Relaxed surfaces of AcMgSb2 (Pbcm)

Miller indices refer to the conventional cell with roughly a = 8.4 Å, b = 8.8 Å, c = 6.5 Å. A slab's termination, or an adsorbate's site, needn't be the most stable one. Unless it was free, the lattice is the bulk crystal's, which may come from another functional.

A (010) slab (8 Ac, 8 Mg and 16 Sb atoms), relaxed in r2SCAN+rVV10:
32
Lattice="6.4752 0 0 0 8.5169 0 0 0 32.2098" pbc="T T F"
Sb 4.856 3.084 7.981
Ac 1.619 1.834 8.198
Sb 0.164 7.654 9.372
Sb 3.074 7.654 9.372
Mg 3.373 4.87 9.602
Mg 6.339 4.87 9.602
Ac 4.856 1.579 11.091
Sb 1.619 3.18 11.145
Sb 4.856 5.235 12.256
Ac 1.619 6.634 12.315
Sb 0.15 0.734 13.937
Sb 3.088 0.734 13.937
Mg 3.249 3.555 13.912
Mg 6.463 3.555 13.912
Ac 4.856 6.683 15.393
Sb 1.619 5.253 15.517
Sb 4.856 3.264 16.693
Ac 1.619 1.834 16.816
Mg 0.012 4.962 18.298
Mg 3.226 4.962 18.298
Sb 3.387 7.783 18.273
Sb 6.325 7.783 18.273
Ac 4.856 1.883 19.894
Sb 1.619 3.282 19.954
Sb 4.856 5.337 21.065
Ac 1.619 6.937 21.119
Mg 0.136 3.647 22.608
Mg 3.102 3.647 22.608
Sb 3.402 0.863 22.838
Sb 6.311 0.863 22.838
Ac 4.856 6.683 24.011
Sb 1.619 5.433 24.229

A (110) slab (8 Ac, 8 Mg and 16 Sb atoms), relaxed in r2SCAN+rVV10:
32
Lattice="6.4752 0 0 0 12.2194 0 0 0 28.671" pbc="T T F"
Sb 4.856 2.249 8.188
Ac 4.856 11.06 9.238
Ac 4.856 5.23 9.825
Sb 0.176 8.145 10.11
Sb 3.062 8.145 10.11
Sb 1.619 11.762 10.268
Mg 3.275 1.819 10.382
Mg 6.438 1.819 10.382
Sb 0.11 3.872 12.303
Sb 3.127 3.872 12.303
Mg 0.019 9.974 12.31
Mg 3.218 9.974 12.31
Sb 4.856 0.09 12.467
Ac 1.619 6.825 13.003
Ac 1.619 0.994 13.529
Sb 4.856 7.83 13.956
Sb 1.619 9.979 14.715
Ac 4.856 4.595 15.142
Ac 4.856 10.984 15.668
Sb 1.619 5.499 16.204
Sb 3.348 1.717 16.368
Sb 6.365 1.717 16.368
Mg 3.257 7.835 16.361
Mg 6.456 7.835 16.361
Mg 0.038 3.771 18.289
Mg 3.2 3.771 18.289
Sb 4.856 6.046 18.403
Sb 3.413 9.664 18.561
Sb 6.299 9.664 18.561
Ac 1.619 0.359 18.846
Ac 1.619 6.748 19.433
Sb 1.619 3.341 20.483

A (001) slab (8 Ac, 8 Mg and 16 Sb atoms), relaxed in r2SCAN+rVV10 with the first 12 atoms held:
32
Lattice="8.5169 0 0 0 8.7622 0 0 0 28.7503" pbc="T T F"
Sb 3.259 0.557 12.756
Ac 1.829 3.717 12.756
Sb 5.258 4.938 12.756
Ac 6.688 8.098 12.756
Mg 4.943 2.191 14.375
Sb 7.76 2.191 14.375
Sb 0.757 6.572 14.375
Mg 3.574 6.572 14.375
Ac 1.829 0.664 15.994
Sb 3.259 3.824 15.994
Ac 6.688 5.045 15.994
Sb 5.258 8.205 15.994
Sb 0.249 6.82 8.131
Mg 2.862 6.01 8.356
Sb 4.836 7.913 9.193
Sb 3.339 3.487 9.316
Ac 1.686 0.641 9.646
Ac 6.372 4.998 9.651
Mg 4.941 1.69 10.674
Sb 0.641 6.476 10.996
Mg 3.489 6.707 11.332
Sb 7.667 2.219 11.372
Mg 5.028 2.055 17.418
Sb 0.849 6.543 17.378
Sb 7.876 2.287 17.755
Mg 3.576 7.072 18.076
Ac 2.145 3.764 19.099
Ac 6.831 8.121 19.104
Sb 5.178 5.275 19.434
Sb 3.681 0.85 19.557
Mg 5.655 2.752 20.394
Sb 8.268 1.942 20.619

A (100) slab (8 Ac, 8 Mg and 16 Sb atoms), relaxed in r2SCAN+rVV10:
32
Lattice="6.4752 0 0 0 8.7622 0 0 0 31.3207" pbc="T T F"
Sb 0 2.191 7.937
Sb 3.238 2.191 7.937
Ac 4.856 4.872 9.188
Ac 1.619 8.272 9.188
Sb 1.619 4.987 10.327
Sb 4.856 8.156 10.327
Mg 0 2.191 10.756
Mg 3.238 2.191 10.756
Mg 0 6.572 12.093
Mg 3.238 6.572 12.093
Sb 1.619 0.581 12.459
Sb 4.856 3.8 12.459
Ac 4.856 0.642 13.876
Ac 1.619 3.739 13.876
Sb 0 6.572 14.9
Sb 3.238 6.572 14.9
Sb 0 2.191 16.421
Sb 3.238 2.191 16.421
Ac 4.856 5.023 17.445
Ac 1.619 8.12 17.445
Sb 1.619 4.962 18.862
Sb 4.856 8.181 18.862
Mg 0 2.191 19.228
Mg 3.238 2.191 19.228
Mg 0 6.572 20.565
Mg 3.238 6.572 20.565
Sb 1.619 0.606 20.994
Sb 4.856 3.775 20.994
Ac 4.856 0.491 22.132
Ac 1.619 3.891 22.132
Sb 0 6.572 23.384
Sb 3.238 6.572 23.384
